Relaxed point defects in SbOK3 (P1)

Each is one defect in a periodic cell, named by the atoms that it adds and removes. Nearby atoms may have rearranged, and its site needn't be the most stable one. Unless it was free, the lattice is the bulk crystal's, which may come from another functional.

Sb in place of one K atom (K35O12Sb13, charge -2), relaxed in r2SCAN:
60
Lattice="3.1544 4.3655 -9.106 12.3149 -0.0416 -0.1254 3.2141 -12.757 -8.9226" pbc="T T T"
O 11.216 -8.46 -16.971
O 14.084 -8.525 -16.802
O 17.323 -8.43 -16.785
O 7.876 -8.493 -16.718
K 12.741 -6.446 -15.448
K 6.579 -6.266 -15.276
K 9.696 -8.322 -14.86
Sb 9.821 -4.435 -14.887
K 15.733 -8.2 -14.759
Sb 15.898 -4.124 -14.806
K 12.911 -4.491 -12.797
K 7.19 -3.132 -12.847
K 9.53 -6.355 -12.067
Sb 12.811 -8.184 -11.987
K 15.946 -10.383 -11.883
K 16.286 -6.109 -11.918
K 9.813 -10.223 -11.768
Sb 6.574 0.543 -11.78
Sb 12.99 0.479 -11.819
Sb 6.626 -8.366 -11.716
K 15.932 -1.825 -11.718
K 10.15 -1.645 -11.647
Sb 14.523 -4.132 -9.488
K 15.234 -8.292 -9.373
O 9.706 -10.722 -9.152
O 3.424 -5.584 -9.151
Sb 9.569 -12.647 -9.054
O 3.354 -10.763 -9.118
Sb 9.038 -4.249 -9.131
O 9.417 -2.346 -9.12
Sb 3.262 -12.674 -8.866
O 3.263 -2.511 -8.941
K 6.252 -10.772 -8.755
K 8.83 -8.35 -8.767
K 15.034 -0.017 -8.828
K 8.681 0.052 -8.831
K 6.255 2.445 -8.766
K 12.543 -10.677 -8.697
K 12.05 -6.468 -8.718
K 12.484 2.371 -8.742
K 5.826 -6.272 -8.401
K 11.888 -2.206 -8.277
O 7.446 -4.275 -8.059
K 5.699 -2.366 -7.963
O 13.554 -4.314 -7.809
O 10.222 -4.788 -7.691
K 2.826 -6.114 -6.564
K 8.656 -2.58 -6.201
K 2.626 -2.519 -6.192
K 9.526 2.667 -6.135
K 3.333 2.732 -5.938
K 8.301 -5.734 -5.837
Sb 12.746 0.289 -5.848
Sb 6.647 0.504 -5.825
K 11.873 -4.881 -5.741
Sb 5.188 -4.337 -4.956
K 3.763 -0.158 -3.852
K 9.755 0.054 -3.839
K 6.728 -2.084 -3.111
K 12.714 -2.025 -3.147

Sb in place of one K atom (K35O12Sb13, charge -4), loosely relaxed in r2SCAN:
60
Lattice="3.1544 4.3655 -9.106 12.3149 -0.0416 -0.1254 3.2141 -12.757 -8.9226" pbc="T T T"
O 17.216 -8.399 -16.998
O 7.744 -8.662 -16.77
O 11.023 -8.589 -16.82
O 13.909 -8.414 -16.762
K 6.471 -6.438 -15.441
K 12.585 -6.026 -15.064
Sb 15.995 -4.127 -15.095
K 15.701 -8.227 -14.891
K 9.435 -8.516 -14.782
K 6.546 -4.538 -12.674
K 10.089 -6.114 -12.205
K 15.114 -6.134 -12.159
Sb 6.515 -8.179 -11.987
K 15.825 -10.303 -11.909
Sb 12.608 -8.826 -11.892
K 15.31 -2.106 -11.866
K 9.986 -2.027 -11.754
K 9.459 -10.351 -11.736
Sb 12.606 -4.143 -11.53
O 3.525 -10.821 -9.189
K 14.974 0.066 -9.164
O 9.414 -2.397 -9.13
O 3.237 -2.331 -9.095
K 8.943 0.046 -9.073
O 9.219 -10.66 -9.007
K 8.805 -8.165 -8.996
Sb 9.223 -4.329 -8.985
Sb 15.317 -4.302 -9.029
Sb 9.316 -12.588 -8.93
K 15.277 -8.397 -8.909
K 12.285 2.478 -8.879
K 12.29 -10.67 -8.769
K 12.307 -6.229 -8.827
K 5.996 -6.128 -8.823
K 6.156 2.271 -8.777
K 6.256 -10.749 -8.678
K 5.98 -2.269 -8.658
K 12.224 -2.389 -8.616
O 7.638 -4.274 -7.867
O 4.455 -4.384 -7.555
O 13.95 -4.344 -7.642
O 10.472 -4.65 -7.532
K 9.187 -2.428 -6.325
K 3.159 -2.315 -6.289
K 9.37 2.618 -6.184
K 3.124 2.594 -6.116
Sb 6.108 -8.366 -6.032
Sb 12.57 0.28 -5.995
Sb 6.266 0.23 -5.88
K 3.14 -5.981 -5.806
K 12.293 -4.634 -5.754
K 6.256 -4.621 -5.745
K 9.43 -6.586 -5.416
K 9.466 0.171 -3.803
K 3.294 0.009 -3.729
K 12.489 -2.055 -3.299
K 6.333 -2.034 -3.168
Sb 9.403 -3.576 -2.885
Sb 3.245 -3.846 -2.778
Sb 12.33 -0.002 -0.212

Sb in place of one K atom (K35O12Sb13, charge -1, atomic moments summing to 0.4 μB), loosely relaxed in r2SCAN:
60
Lattice="3.1544 4.3655 -9.106 12.3149 -0.0416 -0.1254 3.2141 -12.757 -8.9226" pbc="T T T"
O 11.151 -8.418 -16.93
O 14.025 -8.536 -16.788
O 17.298 -8.428 -16.822
O 7.859 -8.478 -16.733
K 12.676 -6.41 -15.423
K 6.516 -6.255 -15.294
K 9.622 -8.403 -14.822
K 15.697 -8.208 -14.784
Sb 9.693 -4.227 -14.83
Sb 15.866 -4.107 -14.811
K 12.921 -4.445 -12.753
K 6.961 -3.302 -12.707
K 9.519 -6.347 -12.072
Sb 12.767 -8.139 -12.009
K 15.908 -10.364 -11.888
K 16.214 -6.171 -11.932
Sb 6.608 0.418 -11.881
Sb 12.997 0.486 -11.824
K 9.83 -10.238 -11.744
Sb 6.643 -8.387 -11.739
K 15.843 -1.81 -11.73
K 10.221 -1.74 -11.641
Sb 14.569 -4.129 -9.473
K 15.182 -8.276 -9.379
O 3.459 -5.596 -9.162
O 3.331 -10.738 -9.114
O 9.662 -10.706 -9.116
Sb 9.097 -4.243 -9.132
O 9.442 -2.334 -9.116
Sb 9.502 -12.631 -9.023
Sb 3.25 -12.653 -8.889
O 3.327 -2.515 -8.946
K 8.721 0.071 -8.873
K 8.85 -8.311 -8.78
K 15.008 -0.034 -8.789
K 6.241 2.449 -8.78
K 6.214 -10.712 -8.698
K 12.497 -10.678 -8.684
K 12.094 -6.455 -8.722
K 12.452 2.369 -8.744
K 5.881 -6.254 -8.506
K 11.935 -2.218 -8.275
O 7.518 -4.291 -8.038
K 5.775 -2.388 -8.034
O 13.644 -4.308 -7.771
O 10.31 -4.757 -7.712
K 2.86 -6.179 -6.577
K 2.762 -2.509 -6.18
K 8.789 -2.544 -6.238
K 9.488 2.646 -6.117
K 3.259 2.761 -5.992
K 8.491 -5.714 -5.849
Sb 12.749 0.263 -5.828
Sb 6.594 0.423 -5.843
K 11.966 -4.849 -5.744
Sb 5.253 -4.506 -5.004
K 9.773 -0.013 -3.807
K 3.712 0.098 -3.782
K 12.743 -2.063 -3.156
K 6.726 -2.102 -3.113

Sb in place of one O atom (K36O11Sb13, charge -1), relaxed in r2SCAN:
60
Lattice="3.1544 4.3655 -9.106 12.3149 -0.0416 -0.1254 3.2141 -12.757 -8.9226" pbc="T T T"
Sb 18.55 -8.348 -18.064
Sb 12.393 -8.381 -18.022
O 13.839 -8.806 -16.808
O 17.14 -8.508 -16.759
O 7.699 -8.685 -16.738
O 10.997 -8.457 -16.688
K 12.46 -6.429 -15.284
K 6.324 -6.457 -15.132
K 15.506 -8.745 -14.763
Sb 15.673 -4.138 -14.787
K 9.328 -8.569 -14.697
Sb 9.593 -4.144 -14.687
K 6.647 -3.79 -12.578
K 12.515 -4.62 -12.317
K 15.937 -6.392 -12.117
K 9.268 -6.412 -11.941
K 15.595 -1.789 -11.942
Sb 6.438 -8.738 -11.843
Sb 12.624 -8.263 -11.819
K 9.681 -1.621 -11.784
K 15.638 -10.423 -11.701
K 9.681 -10.395 -11.644
Sb 7.566 -4.804 -9.321
Sb 10.133 -3.924 -9.334
Sb 15.344 -4.21 -9.118
O 3.398 -2.256 -9.098
O 9.982 -1.982 -9.118
O 9.502 -10.835 -8.996
K 6.114 -1.797 -8.999
O 3.255 -10.75 -8.884
K 12.677 -1.763 -8.925
K 14.552 -8.514 -8.836
K 8.773 -8.329 -8.843
K 3.263 0.269 -8.826
K 9.319 0.382 -8.771
K 12.392 2.275 -8.837
K 6.247 2.38 -8.792
K 5.408 -7.101 -8.693
K 12.19 -10.894 -8.494
K 6.097 -10.822 -8.504
K 12.284 -6.203 -8.468
O 13.889 -4.131 -7.847
O 4.308 -4.789 -7.691
O 10.603 -4.405 -7.498
K 9.158 -2.345 -6.537
K 3.404 -2.283 -6.25
K 6.268 -4.85 -6.09
K 3.077 2.525 -6.064
K 9.199 2.621 -5.972
K 12.337 -3.57 -5.855
Sb 6.362 0.216 -5.916
Sb 12.537 0.201 -5.859
K 9.593 -6.174 -5.825
K 2.762 -5.812 -5.81
K 9.54 -0.167 -3.808
K 3.381 0.261 -3.615
K 6.335 -2.139 -3.254
K 12.649 -1.993 -3.037
Sb 9.541 -3.811 -2.917
Sb 3.281 -3.911 -2.79

O in place of one K atom (K35O13Sb12, charge -1), loosely relaxed in r2SCAN:
60
Lattice="3.1544 4.3655 -9.106 12.3149 -0.0416 -0.1254 3.2141 -12.757 -8.9226" pbc="T T T"
O 17.322 -8.407 -16.999
O 7.867 -8.655 -16.818
O 11.185 -8.564 -16.756
O 14.055 -8.495 -16.769
K 6.644 -6.408 -15.393
K 12.576 -6.536 -15.101
K 15.829 -8.242 -14.862
K 9.503 -8.738 -14.781
Sb 9.601 -4.102 -14.797
Sb 15.892 -4.129 -14.79
K 12.782 -3.379 -12.921
K 6.609 -4.62 -12.484
Sb 6.559 -8.262 -12.067
K 9.837 -6.385 -12.129
K 9.273 -1.674 -12.023
K 15.894 -10.318 -11.858
K 15.569 -6.357 -11.897
Sb 12.733 0.222 -11.865
Sb 12.693 -8.511 -11.806
K 15.99 -1.902 -11.745
K 9.51 -10.139 -11.481
Sb 9.224 -4.237 -9.257
Sb 14.808 -4.152 -9.345
O 3.594 -10.73 -9.095
Sb 3.333 -12.638 -9.01
K 5.981 -6.579 -8.975
O 9.438 -2.316 -9.021
K 9.242 0.217 -8.956
Sb 9.449 -12.566 -8.907
K 15.14 -8.343 -8.859
O 3.525 -5.725 -8.941
O 3.677 -2.602 -8.882
K 6.333 2.365 -8.851
K 12.448 2.426 -8.912
O 9.422 -10.628 -8.844
K 12.29 -6.321 -8.721
K 6.298 -2.088 -8.686
K 12.134 -2.091 -8.736
K 6.403 -10.682 -8.583
K 12.405 -10.668 -8.622
O 7.415 -4.445 -8.637
K 15.202 -0.173 -8.649
K 9.345 -8.124 -8.073
O 10.14 -4.905 -7.675
O 13.799 -4.167 -7.688
K 9.5 -2.167 -6.267
K 3.154 2.642 -6.182
K 7.799 -5.163 -6.085
K 3.28 -2.614 -6.071
K 9.528 2.608 -6.122
K 3.456 -5.992 -6.029
Sb 12.525 0.242 -5.947
Sb 6.438 0.26 -5.91
K 12.006 -4.855 -5.839
O 4.631 -4.244 -4.358
K 3.487 0.22 -3.736
K 6.397 -2.426 -3.586
K 9.368 0.374 -3.577
K 12.486 -2.109 -3.29
Sb 3.396 -3.898 -2.756

O in place of one K atom (K35O13Sb12, charge -3), relaxed in r2SCAN:
60
Lattice="3.1544 4.3655 -9.106 12.3149 -0.0416 -0.1254 3.2141 -12.757 -8.9226" pbc="T T T"
O 17.209 -8.447 -16.954
O 13.929 -8.464 -16.872
O 7.76 -8.476 -16.707
O 11.061 -8.321 -16.745
K 12.523 -6.097 -15.6
K 6.363 -6.346 -15.414
Sb 15.734 -4.116 -15.038
K 15.641 -8.148 -14.853
Sb 9.326 -4.063 -14.879
K 9.41 -8.013 -14.677
K 6.537 -4.755 -12.46
K 14.401 -5.727 -12.092
K 10.847 -5.634 -12.128
K 9.357 -10.512 -12.005
K 15.687 -10.232 -11.903
Sb 12.464 -8.697 -11.896
Sb 6.436 -8.292 -11.924
K 14.433 -2.471 -11.729
K 10.655 -2.424 -11.681
O 12.593 -4.138 -10.917
K 9.384 -8.223 -9.688
K 3.441 0.032 -9.378
K 8.902 -0.046 -9.438
O 9.361 -10.735 -9.266
O 9.45 -2.481 -9.229
O 3.342 -10.735 -9.143
O 3.236 -2.471 -9.106
Sb 9.289 -12.648 -8.99
K 15.044 -8.332 -8.974
Sb 9.314 -4.391 -8.973
Sb 3.23 -12.655 -8.949
K 12.402 -5.984 -8.95
K 12.339 -10.772 -8.835
Sb 3.107 -4.373 -8.753
K 12.353 2.302 -8.79
K 6.22 -10.579 -8.746
K 6.103 -6.394 -8.665
K 12.397 -2.495 -8.724
K 6.087 -2.426 -8.619
K 6.235 2.463 -8.614
O 7.751 -4.451 -7.842
O 10.616 -4.579 -7.551
O 4.586 -4.496 -7.508
O 14.052 -4.393 -7.514
K 9.363 -2.309 -6.4
K 3.107 -2.224 -6.26
K 9.319 2.657 -6.207
K 3.115 2.592 -6.134
K 9.355 -6.393 -5.969
Sb 6.204 0.121 -5.961
Sb 12.41 0.266 -5.904
K 3.181 -6.007 -5.573
K 12.363 -4.695 -5.605
K 6.348 -4.607 -5.631
K 9.342 0.156 -3.814
K 3.082 0.041 -3.637
K 12.321 -2.033 -3.252
K 6.213 -2.071 -3.196
Sb 9.302 -3.718 -2.946
Sb 3.084 -3.675 -2.712

O in place of one Sb atom (K36O13Sb11, charge +1), relaxed in r2SCAN:
60
Lattice="3.1544 4.3655 -9.106 12.3149 -0.0416 -0.1254 3.2141 -12.757 -8.9226" pbc="T T T"
O 13.795 -8.865 -17.091
O 17.097 -8.449 -17.016
O 10.958 -8.462 -16.833
O 7.654 -8.615 -16.669
K 12.512 -6.523 -15.463
K 6.195 -6.487 -15.382
K 15.461 -8.988 -15.136
K 9.386 -8.452 -14.783
Sb 15.618 -3.996 -14.837
Sb 9.606 -3.961 -14.723
K 6.484 -4.477 -12.655
K 12.741 -4.626 -12.645
K 15.706 -6.512 -12.332
Sb 12.602 -8.283 -11.956
K 9.591 -6.318 -12.042
K 15.96 -10.411 -11.875
Sb 6.447 0.314 -11.934
K 9.45 -10.365 -11.811
Sb 6.504 -8.076 -11.775
K 16.027 -1.945 -11.786
K 9.178 -1.95 -11.745
K 12.408 2.346 -9.438
O 15.335 -2.319 -9.268
O 9.436 -10.841 -9.158
K 15.005 -8.434 -9.157
Sb 15.385 -4.257 -9.161
O 9.55 -2.302 -9.166
Sb 15.482 -12.774 -9.065
O 3.376 -10.817 -9.136
K 8.931 -8.397 -8.948
K 6.1 2.378 -8.859
Sb 9.323 -4.187 -8.799
K 12.198 -10.833 -8.705
K 12.205 -6.341 -8.702
K 8.836 0.092 -8.708
K 6.101 -10.687 -8.551
K 6.221 -6.201 -8.607
K 6.14 -2.261 -8.609
K 12.305 -2.321 -8.494
K 3.245 0.158 -8.335
O 13.966 -4.529 -7.886
O 4.509 -4.387 -7.755
O 7.835 -4.198 -7.571
O 10.701 -4.417 -7.462
K 3.011 -2.455 -6.23
K 9.142 2.575 -6.216
K 3.267 -6.173 -5.986
Sb 12.608 0.172 -5.969
K 9.264 -6.109 -5.919
K 9.404 -2.168 -5.861
Sb 6.211 0.194 -5.914
K 3.171 2.633 -5.864
K 12.58 -4.624 -5.75
K 6.058 -4.159 -5.72
K 3.382 -0.417 -3.585
K 9.552 0.474 -3.589
K 12.002 -2.075 -3.194
K 6.839 -1.962 -3.139
O 9.408 -2.04 -3.054
Sb 5.937 0.003 -0.19

O in place of one Sb atom (K36O13Sb11, charge -1), relaxed in r2SCAN:
60
Lattice="3.1544 4.3655 -9.106 12.3149 -0.0416 -0.1254 3.2141 -12.757 -8.9226" pbc="T T T"
O 17.01 -8.473 -16.978
O 13.713 -8.596 -16.912
O 7.548 -8.77 -16.801
O 10.835 -8.251 -16.713
K 6.176 -6.554 -15.391
K 12.294 -5.732 -15.253
K 15.361 -8.383 -14.953
K 9.167 -8.635 -14.783
Sb 15.837 -4.123 -14.78
O 11.357 -3.925 -13.443
K 9.971 -5.833 -12.627
K 6.493 -4.551 -12.523
K 15.758 -6.524 -12.089
K 13.353 -4.261 -12.119
Sb 6.522 -8.283 -11.986
K 10.045 -2.159 -12.048
K 15.712 -10.379 -11.882
K 15.935 -1.782 -11.862
K 9.597 -10.468 -11.846
Sb 12.601 -8.309 -11.795
K 9.246 -8.124 -9.68
O 9.502 -2.504 -9.339
O 15.468 -2.393 -9.318
K 8.92 -0.06 -9.241
O 3.305 -10.862 -9.136
O 9.335 -10.595 -9.068
K 14.876 0.09 -9.105
Sb 9.214 -4.389 -9.015
Sb 15.355 -4.309 -9.026
Sb 9.068 -12.508 -8.942
K 14.932 -8.503 -8.877
K 12.14 2.327 -8.875
K 6.146 2.318 -8.765
K 12.129 -10.745 -8.693
K 6.051 -10.642 -8.727
K 6.017 -2.252 -8.711
K 12.186 -2.335 -8.676
K 12.292 -6.353 -8.565
K 6.092 -6.265 -8.647
O 7.699 -4.293 -7.817
O 13.891 -4.341 -7.756
O 10.571 -4.601 -7.65
O 4.459 -4.416 -7.598
K 9.277 -2.387 -6.385
K 3.053 -2.256 -6.284
K 2.916 2.545 -6.109
K 9.128 2.758 -6.114
Sb 12.482 0.159 -5.974
Sb 6.372 0.123 -5.881
K 3.083 -5.958 -5.778
K 9.247 -6.36 -5.722
K 12.237 -4.443 -5.725
K 6.195 -4.092 -5.708
K 9.561 -0.016 -3.84
K 3.392 0.019 -3.672
K 12.542 -2.083 -3.202
K 6.404 -2.038 -3.003
Sb 9.479 -3.857 -2.9
Sb 3.309 -3.829 -2.829
Sb 12.119 -0.054 -0.204

One K vacancy (K71O24Sb24, charge -1), loosely relaxed in r2SCAN:
119
Lattice="3.2141 -12.757 -8.9226 3.0329 -12.9475 9.135 -15.2881 -4.1333 -8.8262" pbc="T T T"
O -10.834 -17.093 -16.412
K -12.229 -14.909 -15.019
K -9.128 -17.051 -14.485
K -11.972 -12.807 -12.251
K -2.966 -14.946 -11.847
K -8.882 -14.813 -11.84
Sb -5.977 -16.883 -11.738
K -8.845 -23.308 -11.574
K -8.91 -18.965 -11.495
Sb -11.938 -16.744 -11.391
Sb -3.106 -12.61 -8.986
O -9.232 -10.77 -8.987
O -2.826 -10.702 -9.048
Sb -3.324 -21.399 -8.943
Sb -9.389 -12.695 -8.877
Sb 3.024 -12.701 -8.862
Sb -9.563 -21.131 -8.816
K -9.809 -8.34 -8.757
O -9.124 -27.858 -8.701
O -2.357 -19.75 -8.713
K -5.841 -18.72 -8.693
K -6.049 -14.765 -8.652
K -6.036 -23.549 -8.58
K -9.092 -17.054 -8.592
K -0.053 -14.88 -8.566
K -9.112 -25.296 -8.527
O -8.404 -19.6 -8.497
K -6.374 -10.692 -8.53
K -12.391 -6.083 -8.541
K -12.513 -10.802 -8.358
O -8.45 -22.641 -8.336
K -12.39 -14.824 -8.321
O -4.788 -21.076 -7.7
O -7.892 -13.035 -7.703
O -1.716 -13.018 -7.714
O -4.573 -12.717 -7.724
O 1.58 -12.848 -7.593
O -10.774 -12.81 -7.526
O -10.579 -21.08 -7.17
K -7.009 -20.851 -6.488
K -3.131 -18.877 -6.317
K -3.089 -10.829 -6.206
K -3.148 -14.655 -6.11
K -9.279 -10.798 -6.103
K -0.598 -21.804 -5.949
K -9.31 -6.037 -5.876
K -9.318 -14.512 -5.833
K -3.035 -6.087 -5.821
K -9.271 -23.169 -5.668
K -3.948 -22.619 -5.666
K -9.563 -19.032 -5.746
K 3.032 -14.446 -5.721
K -6.213 -12.976 -5.705
K -0.148 -12.956 -5.677
Sb -12.245 -8.351 -5.612
Sb -5.998 -8.416 -5.584
K -6.187 -4.633 -5.625
Sb -6.215 -16.809 -5.54
Sb 0.192 -16.825 -5.511
K -12.393 -12.825 -5.453
Sb 0.11 -8.376 -5.533
Sb -6.061 -25.49 -5.409
K -2.715 -25.143 -3.458
K 3.347 -17.207 -3.369
K -2.854 -16.716 -3.354
K -2.917 -8.705 -3.435
K -8.845 -8.447 -3.385
K -9 -16.692 -3.16
K -5.956 -19.262 -3.01
K 0.106 -19.279 -3.025
K -6.055 -10.811 -2.912
K 0.198 -10.759 -2.922
Sb -2.882 -12.669 -2.795
Sb -2.908 -3.945 -2.826
Sb -9.168 -12.676 -2.74
Sb -2.872 -21.2 -2.59
Sb 3.288 -20.983 -2.567
K 0.09 -6.088 -2.595
K -6.104 -23.129 -2.522
K 0.362 -23.132 -2.541
Sb -9.143 -21.006 -2.54
K 0.243 -14.669 -2.523
K -12.331 -14.626 -2.422
K -6.023 -14.507 -2.362
K -5.851 -5.914 -2.232
O -0.109 -6.638 0.03
O -0.048 -15.296 0.074
Sb -0.28 -8.565 0.147
Sb -0.091 -17.232 0.199
K -0.354 -21.223 0.339
Sb -6.248 -17.026 0.261
O -6.062 -15.101 0.251
K -3.197 -10.755 0.254
K -3.049 -6.206 0.38
K -3.251 -19.287 0.516
K -0.349 -12.815 0.519
K 0.003 -4.143 0.497
K 3.019 -23.579 0.595
K 3.094 -19.234 0.617
K -3.176 -15.247 0.63
K 2.722 -15.083 0.623
K -9.327 -15.014 0.678
K -6.025 -12.602 1.028
O -5.554 -9.913 1.067
O 1.121 -8.862 1.443
O -1.797 -8.671 1.351
O -4.832 -17.427 1.517
O -1.532 -17.423 1.471
O 1.348 -17.432 1.48
O -7.698 -17.193 1.531
K -0.319 -6.744 2.935
K -0.15 -15.377 2.954
K -6.172 -15.29 3.111
K -0.242 -10.316 3.31
Sb -2.972 -12.823 3.41
Sb 2.931 -12.704 3.446
K 2.966 -17.291 3.528
K 0.015 -13.165 5.556
K 3.126 -14.997 6.165
